Relaxed structures from a DFT study of one Pd atom on free-standing monolayer 1H-MoSe2 with O in place of one Se of the upper face

They can include metastable forms and reference structures, such as a clean host or a free molecule. Learned potentials proposed many of the starting structures, and made any amorphous part.

A slab (Mo27OPdSe53), relaxed in r2SCAN+rVV10:
82
Lattice="14.8664 8.5831 0 -14.8664 8.5831 0 0 0 17" pbc="T T F"
Se -0.001 17.13 6.177
Se -1.662 2.854 6.326
Se 1.659 2.853 6.325
Se -11.572 8.595 6.346
Se 11.57 8.595 6.346
Se 4.959 2.862 6.368
Se -9.911 5.722 6.368
Se -6.607 5.725 6.378
Se -3.305 5.72 6.373
Se -0.001 5.732 6.357
Se 3.302 5.72 6.373
Se 6.605 5.725 6.378
Se 9.909 5.722 6.369
Se -8.267 8.59 6.379
Se -4.956 8.587 6.387
Se -1.652 8.589 6.388
Se 1.65 8.589 6.388
Se 4.954 8.587 6.387
Se 8.265 8.59 6.379
Se -6.603 11.446 6.385
Se -0.001 11.445 6.397
Se 6.601 11.446 6.385
Se 9.905 11.445 6.368
Se -3.292 11.453 6.395
Se 3.289 11.453 6.394
Se -1.613 14.318 6.419
Se 1.611 14.318 6.418
Mo -1.558 0.921 7.935
Mo 1.556 0.92 7.935
Mo -6.606 3.816 8.035
Mo -3.295 3.796 8.016
Mo -0.001 3.797 7.985
Mo 3.293 3.796 8.016
Mo 6.603 3.816 8.035
Mo -11.56 6.691 8.017
Mo -8.264 6.68 8.032
Mo -4.953 6.671 8.037
Mo -1.65 6.667 8.031
Mo 1.648 6.667 8.03
Mo 4.951 6.671 8.037
Mo 8.261 6.68 8.032
Mo 11.558 6.691 8.017
Mo -9.935 9.544 8.026
Mo -6.615 9.538 8.042
Mo -3.306 9.539 8.047
Mo 3.303 9.539 8.047
Mo 6.613 9.538 8.042
Mo 9.933 9.544 8.027
Mo -4.953 12.407 8.043
Mo 4.951 12.407 8.043
Mo -0.001 15.393 8.039
Mo -0.001 9.537 8.053
Mo -1.64 12.398 8.061
Mo 1.638 12.397 8.06
O -0.001 0.086 8.989
Se -1.613 2.795 9.643
Se 1.611 2.795 9.643
Se -4.941 2.859 9.686
Se 4.938 2.859 9.685
Se -9.913 5.74 9.69
Se -6.609 5.724 9.692
Se -3.295 5.698 9.685
Se -0.001 5.687 9.672
Se 3.293 5.698 9.685
Se 6.607 5.724 9.692
Se 9.911 5.74 9.69
Se -11.664 8.605 9.651
Se -8.286 8.589 9.69
Se -4.962 8.578 9.698
Se -1.655 8.569 9.7
Se 1.653 8.569 9.7
Se 4.959 8.578 9.698
Se 8.283 8.589 9.69
Se 11.662 8.604 9.651
Se -6.611 11.449 9.697
Se -3.308 11.446 9.708
Se -0.001 11.444 9.722
Se 3.306 11.446 9.708
Se 6.609 11.448 9.697
Se -1.733 14.321 9.745
Se 1.731 14.321 9.744
Pd 0 15.574 10.823

A slab (Mo27OPdSe53), relaxed in r2SCAN+rVV10:
82
Lattice="14.8664 8.5831 0 -14.8664 8.5831 0 0 0 17" pbc="T T F"
Se -0.001 0.002 6.104
Se -1.661 2.847 6.32
Se 1.659 2.847 6.32
Se -6.612 5.725 6.345
Se -3.309 5.719 6.341
Se -0.001 5.717 6.337
Se 3.307 5.719 6.341
Se 6.61 5.725 6.346
Se 9.91 5.721 6.324
Se -11.577 8.6 6.306
Se -8.268 8.587 6.343
Se -1.655 8.575 6.349
Se 1.652 8.574 6.349
Se 8.266 8.587 6.343
Se 11.575 8.6 6.307
Se -9.9 11.444 6.33
Se -6.602 11.442 6.343
Se -3.3 11.44 6.339
Se -0.001 11.431 6.33
Se 3.298 11.44 6.339
Se 6.601 11.442 6.343
Se 9.898 11.443 6.33
Se -1.643 14.295 6.289
Se 1.641 14.295 6.289
Se 4.955 14.304 6.324
Se -4.958 8.583 6.351
Se 4.956 8.583 6.351
Mo -13.313 9.472 7.91
Mo 13.311 9.473 7.91
Mo -0.001 15.353 7.879
Mo -3.314 3.799 7.98
Mo -0.001 3.792 7.975
Mo 3.312 3.8 7.98
Mo -8.274 6.678 7.996
Mo -4.957 6.672 8.005
Mo -1.65 6.661 8.003
Mo 1.649 6.661 8.003
Mo 4.955 6.672 8.005
Mo 8.272 6.678 7.996
Mo -9.936 9.539 7.989
Mo -6.615 9.537 8.005
Mo -3.302 9.538 8.005
Mo -0.001 9.533 8.002
Mo 3.3 9.538 8.005
Mo 6.613 9.537 8.005
Mo 9.934 9.539 7.99
Mo -8.255 12.396 7.999
Mo -4.946 12.404 7.994
Mo -1.639 12.41 7.98
Mo 1.637 12.41 7.98
Mo 4.944 12.403 7.994
Mo 8.252 12.396 7.999
Mo -3.282 15.268 7.955
Mo 3.28 15.268 7.955
O 0 17.113 8.927
Se -1.624 2.79 9.645
Se 1.622 2.789 9.644
Se -11.655 8.583 9.616
Se 11.653 8.584 9.616
Se -9.917 11.438 9.65
Se 9.915 11.438 9.649
Se -0.001 11.458 9.647
Se -4.921 14.322 9.639
Se 4.919 14.322 9.639
Se -1.596 14.376 9.599
Se 1.594 14.376 9.599
Se -6.619 5.723 9.656
Se -3.302 5.698 9.654
Se -0.001 5.686 9.654
Se 3.299 5.698 9.655
Se 6.617 5.722 9.656
Se -8.287 8.586 9.654
Se -4.958 8.583 9.661
Se -1.651 8.574 9.66
Se 1.649 8.574 9.66
Se 4.956 8.583 9.661
Se 8.284 8.585 9.654
Se -6.599 11.45 9.657
Se 6.598 11.45 9.657
Se -3.286 11.463 9.651
Se 3.284 11.463 9.651
Pd -0.004 1.437 10.896

A slab (Mo27OPdSe53), relaxed in r2SCAN+rVV10:
82
Lattice="14.8664 8.5831 0 -14.8664 8.5831 0 0 0 17" pbc="T T F"
Se -0.001 17.149 6.059
Se -1.638 14.28 6.243
Se 1.636 14.28 6.243
Se -6.603 5.703 6.304
Se -3.299 5.69 6.325
Se 3.297 5.69 6.325
Se 6.601 5.703 6.304
Se -11.58 8.581 6.264
Se -8.27 8.566 6.297
Se -4.957 8.554 6.309
Se -1.655 8.552 6.311
Se 1.653 8.552 6.311
Se 4.955 8.554 6.309
Se 8.268 8.566 6.297
Se 11.577 8.581 6.264
Se -9.916 11.427 6.299
Se -6.609 11.418 6.294
Se -3.3 11.422 6.286
Se -0.001 11.41 6.281
Se 3.298 11.422 6.286
Se 6.607 11.418 6.295
Se 9.913 11.427 6.299
Se -4.962 14.281 6.269
Se 4.96 14.281 6.269
Se -1.627 2.842 6.356
Se 1.624 2.842 6.356
Se -0.001 5.669 6.381
Mo -0.001 15.343 7.844
Mo -8.273 6.655 7.947
Mo 8.271 6.655 7.947
Mo -13.32 9.422 7.883
Mo 13.318 9.422 7.883
Mo -9.935 9.517 7.948
Mo 9.933 9.517 7.948
Mo -4.949 12.383 7.941
Mo -1.638 12.393 7.929
Mo 1.636 12.393 7.929
Mo 4.947 12.383 7.941
Mo -3.288 15.239 7.904
Mo 3.286 15.239 7.904
Mo -3.321 3.773 7.977
Mo 3.319 3.773 7.977
Mo -4.957 6.649 7.973
Mo 4.955 6.649 7.973
Mo -1.668 6.665 7.989
Mo 1.665 6.665 7.989
Mo -6.615 9.515 7.957
Mo -3.306 9.527 7.959
Mo -0.001 9.521 7.962
Mo 3.304 9.527 7.959
Mo 6.613 9.515 7.957
Mo -8.255 12.373 7.957
Mo 8.253 12.373 7.957
Mo -0.001 3.774 8.055
O -0.001 17.107 8.894
Se -6.626 5.7 9.615
Se -3.31 5.681 9.638
Se 3.308 5.681 9.638
Se 6.624 5.7 9.615
Se -11.64 8.535 9.572
Se 11.638 8.535 9.572
Se -8.284 8.56 9.608
Se -4.961 8.569 9.618
Se -1.664 8.592 9.628
Se 1.662 8.592 9.628
Se 4.959 8.569 9.618
Se 8.282 8.56 9.608
Se -9.893 11.406 9.623
Se -6.595 11.427 9.609
Se -0.001 11.449 9.6
Se 6.593 11.427 9.609
Se 9.891 11.406 9.623
Se -3.29 11.453 9.6
Se 3.287 11.453 9.6
Se -4.925 14.295 9.589
Se 4.923 14.295 9.589
Se -1.599 14.353 9.552
Se 1.597 14.354 9.552
Se -1.732 2.674 9.65
Se 1.73 2.674 9.65
Se -0.001 5.827 9.699
Pd -0.001 3.765 10.941

A slab (Mo27OPdSe53), relaxed in r2SCAN+rVV10:
82
Lattice="14.8664 8.5831 0 -14.8664 8.5831 0 0 0 17" pbc="T T F"
Pd -0.001 15.199 6.088
Se -0.001 0.168 7.201
Se -1.764 14.23 7.44
Se 1.762 14.231 7.44
Se -1.675 2.881 7.521
Se 1.673 2.881 7.522
Se -9.872 5.713 7.547
Se 9.87 5.713 7.547
Se -11.554 8.609 7.503
Se 11.552 8.608 7.503
Se -0.001 11.418 7.546
Se -4.966 2.873 7.57
Se 4.964 2.873 7.57
Se -6.599 5.724 7.592
Se -3.308 5.723 7.589
Se -0.001 5.733 7.567
Se 3.306 5.723 7.589
Se 6.597 5.724 7.593
Se -8.256 8.587 7.581
Se -4.96 8.576 7.6
Se -1.659 8.574 7.59
Se 1.656 8.574 7.59
Se 4.958 8.576 7.6
Se 8.254 8.586 7.581
Se -6.613 11.439 7.589
Se -3.319 11.418 7.57
Se 3.317 11.418 7.569
Se 6.611 11.439 7.588
Mo -0.001 15.381 8.978
Mo -1.556 0.904 9.085
Mo 1.554 0.904 9.085
Mo -6.607 3.814 9.246
Mo -3.3 3.796 9.225
Mo -0.001 3.793 9.185
Mo 3.298 3.796 9.225
Mo 6.605 3.814 9.246
Mo -11.559 6.694 9.152
Mo -8.265 6.677 9.237
Mo -1.65 6.663 9.244
Mo 1.647 6.662 9.244
Mo 8.262 6.677 9.237
Mo 11.557 6.694 9.152
Mo -9.936 9.545 9.211
Mo -3.305 9.535 9.25
Mo -0.001 9.535 9.234
Mo 3.303 9.535 9.249
Mo 9.933 9.544 9.211
Mo -4.951 12.405 9.229
Mo -1.642 12.396 9.19
Mo 1.639 12.396 9.19
Mo 4.949 12.405 9.228
Mo -4.953 6.67 9.257
Mo 4.951 6.67 9.257
Mo -6.614 9.536 9.251
Mo 6.612 9.536 9.251
O -0.001 17.138 10.045
Se -1.564 14.413 10.737
Se 1.562 14.413 10.737
Se -1.609 2.756 10.826
Se 1.607 2.757 10.825
Se -11.673 8.587 10.809
Se 11.671 8.587 10.809
Se -9.956 5.746 10.867
Se -6.618 5.722 10.906
Se -3.292 5.692 10.902
Se -0.001 5.674 10.884
Se 3.29 5.692 10.902
Se 6.616 5.722 10.906
Se 9.954 5.747 10.867
Se -8.297 8.589 10.891
Se -4.958 8.584 10.912
Se -1.647 8.578 10.901
Se 1.644 8.578 10.901
Se 4.956 8.584 10.912
Se 8.294 8.589 10.891
Se -9.929 11.429 10.89
Se 9.927 11.429 10.89
Se -6.599 11.453 10.9
Se -3.28 11.474 10.883
Se -0.001 11.472 10.869
Se 3.277 11.474 10.882
Se 6.597 11.453 10.9

A slab (Mo27OPdSe53), relaxed in r2SCAN+rVV10:
82
Lattice="14.8664 8.5831 0 -14.8664 8.5831 0 0 0 17" pbc="T T F"
Pd 13.116 7.573 5.972
Se 0.022 0.013 7.392
Se -1.663 2.852 7.64
Se 11.544 8.607 7.623
Se -1.641 14.278 7.623
Se 1.639 14.3 7.64
Se -4.973 2.871 7.691
Se 1.669 2.853 7.655
Se 4.963 2.866 7.696
Se -9.91 5.721 7.684
Se -6.613 5.726 7.71
Se -3.308 5.716 7.703
Se 0 5.724 7.684
Se 3.306 5.717 7.705
Se 6.604 5.724 7.709
Se 9.9 5.716 7.672
Se -11.561 8.602 7.654
Se -8.263 8.587 7.705
Se -4.958 8.579 7.717
Se -1.656 8.576 7.711
Se 1.652 8.576 7.71
Se 4.95 8.583 7.717
Se 8.25 8.59 7.703
Se -6.607 11.441 7.709
Se -3.302 11.433 7.703
Se 0 11.424 7.691
Se 3.296 11.443 7.703
Se 6.599 11.444 7.711
Mo -1.547 0.893 9.22
Mo 0 15.38 9.22
Mo 1.563 0.902 9.251
Mo -3.298 3.786 9.338
Mo -0.001 3.786 9.307
Mo 3.298 3.794 9.347
Mo -11.588 6.69 9.307
Mo 11.577 6.684 9.294
Mo -9.932 9.542 9.347
Mo 9.915 9.553 9.347
Mo -1.635 12.394 9.347
Mo 1.63 12.417 9.338
Mo -6.612 3.818 9.365
Mo 6.607 3.814 9.364
Mo -8.275 6.68 9.36
Mo -4.957 6.667 9.37
Mo -1.65 6.659 9.358
Mo 1.648 6.66 9.36
Mo 4.951 6.671 9.37
Mo 8.27 6.679 9.354
Mo -6.613 9.536 9.37
Mo -3.304 9.535 9.37
Mo 0 9.531 9.365
Mo 3.295 9.541 9.37
Mo 6.605 9.537 9.37
Mo -4.947 12.406 9.354
Mo 4.941 12.408 9.358
O 0.002 0.001 10.23
Se -1.611 2.758 10.947
Se 11.662 8.593 10.934
Se -1.594 14.386 10.934
Se 1.583 14.393 10.947
Se 1.61 2.773 10.963
Se -4.945 2.857 11.013
Se 4.942 2.853 11.014
Se -6.621 5.725 11.023
Se -3.294 5.686 11.012
Se -0.003 5.673 10.999
Se 3.293 5.694 11.018
Se 6.618 5.725 11.02
Se 9.951 5.745 10.991
Se -11.659 8.591 10.963
Se -8.289 8.588 11.018
Se -4.958 8.578 11.027
Se -1.651 8.569 11.021
Se 1.647 8.57 11.023
Se 4.95 8.584 11.028
Se 8.282 8.587 11.016
Se -6.599 11.452 11.02
Se -3.289 11.462 11.015
Se 0.001 11.456 11.013
Se 3.277 11.471 11.013
Se 6.595 11.452 11.021
Se 4.912 14.328 10.999

A slab (Mo27OPdSe53), relaxed in r2SCAN+rVV10:
82
Lattice="14.8664 8.5831 0 -14.8664 8.5831 0 0 0 17" pbc="T T F"
Pd -0.152 17.023 5.595
Se 14.863 8.581 7.853
Se -1.661 2.844 8.044
Se 1.661 2.846 8.042
Se -11.573 8.601 8.042
Se 11.576 8.602 8.043
Se -1.629 14.309 8.043
Se 1.63 14.308 8.044
Se -4.96 2.865 8.078
Se 4.961 2.865 8.077
Se -9.912 5.724 8.07
Se -6.608 5.726 8.09
Se -3.304 5.717 8.086
Se 0 5.722 8.07
Se 3.305 5.718 8.085
Se 6.609 5.726 8.09
Se 9.913 5.725 8.069
Se -8.263 8.588 8.085
Se -4.955 8.584 8.096
Se -1.653 8.582 8.091
Se 1.654 8.582 8.091
Se 4.956 8.585 8.096
Se 8.265 8.589 8.086
Se -6.604 11.446 8.09
Se -3.297 11.448 8.086
Se 0.001 11.44 8.079
Se 3.298 11.448 8.086
Se 6.605 11.446 8.09
Mo -1.56 0.902 9.65
Mo 1.561 0.902 9.645
Mo -6.606 3.816 9.745
Mo -3.294 3.794 9.73
Mo 0 3.788 9.7
Mo 3.295 3.794 9.728
Mo 6.608 3.816 9.744
Mo -11.587 6.691 9.7
Mo -8.271 6.681 9.74
Mo -4.953 6.672 9.749
Mo -1.648 6.665 9.741
Mo 1.65 6.665 9.74
Mo 4.954 6.672 9.749
Mo 8.272 6.681 9.74
Mo 11.588 6.691 9.7
Mo -9.934 9.542 9.728
Mo -6.613 9.539 9.748
Mo -3.299 9.543 9.749
Mo 0 9.539 9.745
Mo 3.301 9.543 9.749
Mo 6.614 9.539 9.749
Mo 9.935 9.541 9.729
Mo -4.946 12.408 9.74
Mo -1.637 12.418 9.73
Mo 1.638 12.418 9.73
Mo 4.947 12.408 9.74
Mo 0 15.366 9.652
O 0.002 0.003 10.642
Se -1.612 2.781 11.356
Se 1.614 2.779 11.354
Se -4.941 2.854 11.395
Se 4.942 2.854 11.393
Se -9.945 5.744 11.383
Se -6.616 5.725 11.402
Se -3.293 5.698 11.397
Se 0.001 5.683 11.384
Se 3.294 5.697 11.396
Se 6.617 5.725 11.401
Se 9.946 5.744 11.383
Se -11.654 8.593 11.353
Se -8.286 8.589 11.396
Se -4.955 8.585 11.405
Se -1.649 8.576 11.402
Se 1.65 8.576 11.402
Se 4.956 8.584 11.405
Se 8.287 8.588 11.397
Se 11.654 8.592 11.356
Se -6.601 11.452 11.401
Se -3.286 11.467 11.397
Se 0 11.462 11.395
Se 3.287 11.467 11.397
Se 6.602 11.452 11.402
Se -1.6 14.381 11.356
Se 1.602 14.381 11.356

A slab (Mo27OPdSe53), relaxed in r2SCAN+rVV10:
82
Lattice="14.8664 8.5831 0 -14.8664 8.5831 0 0 0 17" pbc="T T F"
Pd -0.001 2.013 5.973
Se -0.001 17.137 7.392
Se -1.682 2.86 7.623
Se 1.68 2.86 7.623
Se -11.566 8.593 7.64
Se 11.564 8.593 7.64
Se -6.612 5.725 7.711
Se -3.315 5.722 7.703
Se -0.001 5.73 7.672
Se 3.313 5.722 7.703
Se 6.61 5.725 7.711
Se -8.264 8.586 7.703
Se -4.959 8.584 7.717
Se -1.656 8.581 7.709
Se 1.654 8.58 7.709
Se 4.957 8.584 7.717
Se 8.262 8.586 7.703
Se -6.603 11.443 7.71
Se -3.3 11.441 7.705
Se -0.001 11.431 7.696
Se 3.297 11.441 7.705
Se 6.6 11.443 7.71
Se -9.895 11.45 7.692
Se 9.893 11.45 7.691
Se -4.958 14.3 7.684
Se -1.637 14.29 7.655
Se 1.635 14.29 7.655
Se 4.956 14.3 7.684
Mo -13.321 9.471 9.221
Mo 13.319 9.471 9.221
Mo -3.316 3.799 9.347
Mo -0.001 3.794 9.294
Mo 3.314 3.799 9.347
Mo -9.939 9.542 9.339
Mo 9.937 9.542 9.339
Mo -1.638 12.409 9.347
Mo 1.636 12.409 9.347
Mo -3.28 15.27 9.307
Mo 3.278 15.27 9.307
Mo -0.001 15.357 9.251
Mo -8.276 6.679 9.358
Mo -4.958 6.673 9.37
Mo -1.65 6.661 9.354
Mo 1.648 6.661 9.354
Mo 4.956 6.673 9.37
Mo 8.273 6.679 9.358
Mo -6.616 9.538 9.37
Mo -3.303 9.539 9.37
Mo -0.001 9.533 9.364
Mo 3.301 9.539 9.37
Mo 6.614 9.538 9.369
Mo -8.255 12.397 9.365
Mo -4.945 12.405 9.36
Mo 4.943 12.405 9.36
Mo 8.253 12.397 9.365
O -0.001 17.159 10.23
Se -1.612 2.767 10.934
Se 1.609 2.767 10.934
Se -11.674 8.595 10.948
Se 11.672 8.595 10.947
Se -6.621 5.724 11.021
Se -3.297 5.697 11.016
Se -0.001 5.672 10.991
Se 3.295 5.697 11.016
Se 6.619 5.724 11.021
Se 9.951 5.745 10.999
Se -8.296 8.588 11.012
Se -4.96 8.584 11.027
Se -1.65 8.568 11.02
Se 1.648 8.568 11.019
Se 4.957 8.584 11.027
Se 8.294 8.588 11.012
Se -9.922 11.433 11.013
Se 9.919 11.433 11.013
Se -6.6 11.451 11.023
Se -3.286 11.463 11.018
Se -0.001 11.456 11.014
Se 3.284 11.463 11.018
Se 6.597 11.451 11.023
Se 4.913 14.328 10.999
Se -1.598 14.381 10.963
Se 1.595 14.381 10.963

A slab (Mo27OPdSe53), relaxed in r2SCAN+rVV10:
82
Lattice="14.8664 8.5831 0 -14.8664 8.5831 0 0 0 17" pbc="T T F"
Se 0.182 17.017 6.415
Se 1.931 14.127 6.529
Se 9.707 5.633 6.687
Se -9.774 5.69 6.746
Se 11.37 8.467 6.678
Se -11.511 8.589 6.739
Se 0.016 11.449 6.73
Se -1.638 14.377 6.688
Se 4.871 2.884 6.831
Se -6.56 5.745 6.837
Se 6.517 5.722 6.821
Se -8.266 8.6 6.797
Se -1.663 8.643 6.819
Se 1.653 8.587 6.807
Se 4.962 8.552 6.826
Se 8.244 8.601 6.833
Se -4.979 8.659 6.814
Se -6.695 11.446 6.801
Se 3.397 11.372 6.761
Se 6.677 11.433 6.822
Se -3.332 11.488 6.763
Se 1.52 2.84 6.892
Se -4.887 2.942 6.935
Se 3.238 5.694 6.855
Se -0.04 5.754 6.917
Se -3.321 5.863 6.864
Se -1.725 2.982 7.045
Mo 13.33 8.022 8.178
Mo 0.434 15.103 8.184
Mo 11.26 6.553 8.35
Mo 3.393 15.198 8.347
Mo -13.262 9.382 8.351
Mo 0.011 9.602 8.445
Mo -5.02 12.405 8.436
Mo 1.727 12.38 8.362
Mo 5.003 12.386 8.437
Mo -1.63 12.451 8.359
Mo -6.6 3.85 8.52
Mo 3.215 3.78 8.517
Mo 6.54 3.822 8.48
Mo -8.229 6.695 8.459
Mo 1.641 6.731 8.508
Mo 4.902 6.658 8.499
Mo 8.194 6.656 8.465
Mo -4.973 6.799 8.506
Mo -1.684 6.807 8.539
Mo -9.932 9.536 8.45
Mo 3.319 9.527 8.461
Mo 6.603 9.53 8.489
Mo 9.889 9.539 8.506
Mo -6.652 9.574 8.469
Mo -3.317 9.631 8.459
Mo -3.326 4.1 8.639
Mo -0.076 3.9 8.654
Pd -2.072 1.69 9.006
O 0.224 16.843 9.274
Se -1.542 14.509 9.85
Se -11.616 8.512 10.041
Se 0.015 11.547 10.043
Se 1.557 2.664 10.135
Se 4.896 2.838 10.14
Se -9.878 5.719 10.082
Se 6.55 5.717 10.147
Se 11.548 8.478 10.133
Se -8.294 8.598 10.125
Se 4.94 8.578 10.144
Se 8.242 8.572 10.145
Se -4.979 8.715 10.142
Se -1.65 8.738 10.143
Se 1.646 8.658 10.135
Se 3.328 11.449 10.082
Se 6.604 11.449 10.143
Se -6.658 11.463 10.124
Se -3.273 11.564 10.072
Se 1.785 14.266 10.056
Se -4.975 2.903 10.191
Se 3.25 5.7 10.168
Se 9.806 5.675 10.152
Se -6.612 5.779 10.156
Se 0.008 5.894 10.206
Se -3.365 5.999 10.249
Se -1.694 3.438 10.585

A slab (Mo27OPdSe53), relaxed in r2SCAN+rVV10:
82
Lattice="14.8664 8.5831 0 -14.8664 8.5831 0 0 0 17" pbc="T T F"
Se -0.037 0.024 6.177
Se 1.652 2.854 6.346
Se -11.571 8.6 6.325
Se -1.644 14.312 6.346
Se 1.634 14.307 6.326
Se -1.667 2.826 6.418
Se -4.962 2.867 6.396
Se 4.953 2.871 6.368
Se -9.909 5.723 6.357
Se -6.609 5.725 6.388
Se -3.309 5.713 6.395
Se -0.006 5.729 6.369
Se 3.3 5.719 6.379
Se 6.605 5.732 6.385
Se 9.904 5.728 6.369
Se -8.267 8.59 6.373
Se -4.959 8.587 6.387
Se -1.659 8.584 6.385
Se 1.648 8.589 6.378
Se 4.953 8.587 6.387
Se 8.267 8.596 6.394
Se 11.587 8.617 6.418
Se -6.612 11.448 6.378
Se -0.008 11.445 6.368
Se 6.607 11.448 6.388
Se -3.301 11.452 6.379
Se 3.296 11.451 6.373
Mo -13.297 9.477 7.935
Mo 0.012 15.364 7.935
Mo -1.542 0.893 8.039
Mo 0.008 3.816 8.017
Mo 3.292 3.797 8.027
Mo 6.601 3.818 8.035
Mo -11.584 6.691 7.985
Mo -8.275 6.684 8.031
Mo -4.96 6.682 8.047
Mo -1.652 6.674 8.043
Mo 1.647 6.677 8.032
Mo 4.947 6.676 8.042
Mo 8.263 6.68 8.043
Mo -9.938 9.544 8.016
Mo -6.619 9.542 8.037
Mo -3.306 9.548 8.042
Mo -0.004 9.545 8.035
Mo 3.295 9.548 8.037
Mo 6.602 9.541 8.047
Mo -4.957 12.405 8.032
Mo -1.64 12.42 8.027
Mo 1.634 12.421 8.016
Mo 4.942 12.411 8.03
Mo -3.298 15.254 8.017
Mo -6.614 3.821 8.053
Mo -3.316 3.81 8.06
Mo 9.911 9.554 8.06
O -14.8 8.547 8.988
Se -11.647 8.588 9.643
Se 1.608 14.379 9.643
Se 1.614 2.77 9.651
Se -4.962 2.867 9.721
Se -1.605 2.928 9.745
Se 4.939 2.854 9.686
Se -9.948 5.746 9.672
Se -6.625 5.737 9.7
Se -3.307 5.729 9.708
Se 0.009 5.718 9.69
Se 3.29 5.703 9.69
Se 6.603 5.723 9.697
Se 11.531 8.513 9.744
Se -8.291 8.593 9.685
Se -4.964 8.596 9.698
Se -1.653 8.589 9.697
Se 1.647 8.588 9.692
Se 4.942 8.587 9.698
Se 8.253 8.586 9.708
Se -6.612 11.45 9.692
Se -3.292 11.469 9.69
Se 0 11.465 9.686
Se 3.281 11.471 9.685
Se 6.588 11.456 9.7
Se -4.945 14.303 9.69
Se -1.59 14.387 9.651
Pd -1.383 0.801 10.823
